Relaxed crystal structures

RbFe2F7 (P4/mmm), relaxed in r2SCAN+U:
{"group": "P4/mmm", "cell": {"a": 3.875, "c": 10.264}, "sites": [["Rb", "1d", 0.5, 0.5, 0.5], ["Fe", "2g", 0, 0, 0.1882], ["F", "1a", 0, 0, 0], ["F", "2g", 0, 0, 0.3718], ["F", "4i", 0, 0.5, 0.1895]]}
